Relaxed structures from a DFT study of gaseous SiHCl2Br; name: bromodichlorosilane

They can include metastable forms and fragments. An ion may have rearranged or come apart. Learned potentials proposed many of the starting structures.

The cation of SiHCl2Br (1 Br, 2 Cl, 1 H and 1 Si atoms, charge +1, doublet), relaxed in ωB97X-D3(BJ):
5
pbc="F F F"
Si 0.183 0.053 -0.258
H 1.607 0.322 -0.423
Cl -0.805 -0.646 -1.809
Cl -0.811 1.453 0.857
Br -0.174 -1.181 1.633

The anion of SiHCl2Br (1 Br, 2 Cl, 1 H and 1 Si atoms, charge -1, doublet), relaxed in ωB97X-D3(BJ):
5
pbc="F F F"
Si -0.111 -0.237 -0.101
H 1.337 -0.019 -0.354
Cl -0.736 -0.06 -2.242
Cl -0.776 1.645 0.602
Br 0.286 -1.329 2.095
